Relaxed surfaces of Ba2ZnWO6 (Fm-3m)

Miller indices refer to the conventional cell with roughly a = 8.1 Å. A slab's termination, or an adsorbate's site, needn't be the most stable one. Unless it was free, the lattice is the bulk crystal's, which may come from another functional.

A (111) slab (12 Ba, 36 O, 6 W and 6 Zn atoms), relaxed in r2SCAN:
60
Lattice="5.7462 0 0 0 9.9527 0 0 0 29.8752" pbc="T T F"
Zn 0 3.315 8.52
O 0 1.551 9.037
O 1.53 4.223 8.974
O 4.216 4.223 8.974
Ba 0 6.745 9.072
Ba 2.873 1.517 9.178
O 2.873 6.552 9.177
O 1.357 9.171 9.207
O 4.389 9.171 9.207
W 2.873 5.025 10.162
W 0 9.894 10.195
O 2.873 3.368 11.255
O 1.486 5.714 11.297
O 4.26 5.714 11.297
O 1.36 0.833 11.359
O 4.386 0.833 11.359
Ba 2.873 8.303 11.373
O 0 8.358 11.375
Ba 0 3.284 11.558
Zn 2.873 1.648 12.543
Zn 0 6.643 12.607
Ba 2.873 4.981 13.744
Ba 0 9.945 13.73
O 1.366 2.538 13.829
O 4.381 2.538 13.829
O 0 4.894 13.818
O 1.511 7.498 13.819
O 4.235 7.498 13.819
O 2.873 9.866 13.831
W 0 3.318 14.938
W 2.873 8.294 14.938
O 1.366 4.097 16.046
O 4.381 4.097 16.046
O 2.873 6.722 16.044
O 0 1.741 16.057
Ba 2.873 1.654 16.131
Ba 0 6.642 16.145
O 1.511 9.089 16.056
O 4.235 9.089 16.056
Zn 2.873 4.987 17.333
Zn 0 9.945 17.268
Ba 0 3.351 18.317
O 1.36 5.802 18.516
O 4.386 5.802 18.516
O 0 8.23 18.5
Ba 2.873 8.285 18.503
O 1.486 0.921 18.578
O 4.26 0.921 18.578
O 2.873 3.267 18.62
W 2.873 1.61 19.713
W 0 6.694 19.68
O 2.873 0.084 20.698
Ba 2.873 5.118 20.697
O 1.357 7.416 20.668
O 4.389 7.416 20.668
O 0 5.084 20.838
Ba 0 9.843 20.803
O 1.53 2.412 20.901
O 4.216 2.412 20.901
Zn 0 3.32 21.355

A (111) slab (6 Ba, 18 O, 3 W and 3 Zn atoms), relaxed in r2SCAN with the first 10 atoms held:
30
Lattice="5.7462 0 0 -2.8731 4.9763 0 0 0 28.7022" pbc="T T F"
Zn 2.873 1.659 12.592
Ba 0 0 13.765
O -1.363 2.53 13.824
O 1.363 2.53 13.824
O 0 4.892 13.824
W 0 3.318 14.938
O 0 1.743 16.051
Ba 2.873 1.659 16.111
O -1.363 4.105 16.051
O 1.363 4.105 16.051
Zn 0 3.318 8.247
O 0 1.58 9.021
O -1.505 4.186 9.021
O 1.505 4.186 9.021
Ba 2.873 1.659 9.082
W 0 0 10.15
O 1.37 0.791 11.217
O 4.376 0.791 11.217
O 2.873 3.394 11.217
Ba 0 3.318 11.58
Zn 0 0 17.458
O 1.504 0.869 18.46
O 4.242 0.869 18.46
O 2.873 3.239 18.46
Ba 0 3.318 18.572
W 2.873 1.659 19.794
O 2.873 0.079 20.686
O 1.505 2.449 20.686
O 4.241 2.449 20.686
Ba 0 0 20.825

A (110) slab (8 Ba, 24 O, 4 W and 4 Zn atoms), relaxed in r2SCAN:
40
Lattice="5.7462 0 0 0 8.1263 0 0 0 27.1459" pbc="T T F"
O 1.407 0 8.009
O 4.339 0 8.009
W 0 0 9.109
Ba 2.873 1.873 9.285
O 0 2.006 9.273
O 0 6.121 9.273
Ba 2.873 6.253 9.285
Zn 0 4.063 9.58
O 1.367 0 10.681
O 4.379 0 10.681
O 1.569 4.063 10.679
O 4.177 4.063 10.679
Zn 2.873 0 12.093
Ba 0 1.951 12.105
O 2.873 2.143 12.127
W 2.873 4.063 12.14
O 2.873 5.983 12.127
Ba 0 6.175 12.105
O 1.492 4.063 13.429
O 4.254 4.063 13.429
O 1.381 0 13.717
O 4.365 0 13.717
W 0 0 15.006
O 0 1.92 15.019
Ba 2.873 2.112 15.041
Ba 2.873 6.014 15.041
O 0 6.206 15.019
Zn 0 4.063 15.053
O 1.304 0 16.466
O 4.442 0 16.466
O 1.506 4.063 16.465
O 4.24 4.063 16.465
Zn 2.873 0 17.566
O 2.873 2.057 17.873
Ba 0 2.19 17.861
Ba 0 5.936 17.861
O 2.873 6.069 17.873
W 2.873 4.063 18.037
O 1.466 4.063 19.136
O 4.28 4.063 19.136

A (331) slab (12 Ba, 36 O, 6 W and 6 Zn atoms), relaxed in r2SCAN with the first 21 atoms held:
60
Lattice="5.7462 0 0 2.8731 12.5235 0 0 0 27.7754" pbc="T T F"
Zn 2.873 1.977 12.023
O 1.51 6.245 12.418
O 4.236 6.245 12.418
Ba 0 0 12.489
O 5.746 12.423 12.513
W 5.746 10.546 12.956
Ba 2.873 8.569 13.422
O 5.746 8.67 13.398
O 1.363 2.324 13.493
O 4.383 2.324 13.493
Zn 5.746 6.591 13.888
O 4.383 10.859 14.282
O 7.109 10.859 14.282
O 5.746 4.513 14.378
Ba 2.873 4.614 14.354
W 5.746 2.637 14.82
Ba 2.873 0.659 15.286
O 5.746 0.76 15.262
O 4.236 6.938 15.357
O 7.256 6.938 15.357
Zn 2.873 11.205 15.752
O 1.42 0.881 8.059
O 4.326 0.881 8.059
Ba 2.873 3.115 8.71
O 5.746 3.027 8.856
W 5.746 1.217 9.109
Ba 5.746 11.98 9.669
O 1.513 5.659 9.799
O 4.233 5.659 9.799
O 2.873 11.7 9.771
Zn 2.873 9.905 10.407
Ba 5.746 7.682 10.649
O 1.374 1.521 10.669
O 4.372 1.521 10.669
O 2.873 7.95 10.663
W 2.873 5.905 10.971
Ba 5.746 3.89 11.347
O 2.873 4.065 11.527
O 4.412 10.186 11.674
O 7.08 10.186 11.674
Ba 5.746 9.413 16.062
O 1.301 2.97 16.255
O 4.445 2.97 16.255
O 2.873 9.051 16.399
W 2.873 7.197 16.687
Ba 5.746 5.323 17
O 2.873 5.255 17.132
O 4.377 11.572 17.203
O 7.115 11.572 17.203
Zn 2.873 3.235 17.316
Ba 5.746 1.179 18.052
O 2.873 1.361 18.104
O 4.236 7.409 18.076
O 7.256 7.409 18.076
W 5.746 12.022 18.685
Zn 5.746 8.205 18.824
Ba 2.873 10.115 19.004
O 5.746 10.023 19.06
O 4.341 12.221 19.779
O 7.151 12.221 19.779

A (100) slab (6 Ba, 18 O, 3 W and 3 Zn atoms), relaxed in r2SCAN:
30
Lattice="5.7462 0 0 0 5.7462 0 0 0 27.9895" pbc="T T F"
O 0 0 7.99
Ba 2.873 0 8.142
W 0 0 9.817
O 1.428 1.349 9.88
O 4.318 1.349 9.88
O 1.428 4.398 9.88
O 4.318 4.398 9.88
Zn 2.873 2.873 10.108
O 0 0 11.805
Ba 0 2.873 11.879
Ba 2.873 0 11.983
O 2.873 2.873 12.073
Zn 0 0 13.995
O 1.512 1.514 13.995
O 4.234 1.514 13.995
W 2.873 2.873 13.995
O 1.512 4.232 13.995
O 4.234 4.232 13.995
O 2.873 2.873 15.916
Ba 2.873 0 16.007
Ba 0 2.873 16.111
O 0 0 16.185
Zn 2.873 2.873 17.881
O 1.428 1.349 18.11
O 4.318 1.349 18.11
O 1.428 4.398 18.11
O 4.318 4.398 18.11
W 0 0 18.173
Ba 2.873 0 19.847
O 0 0 20
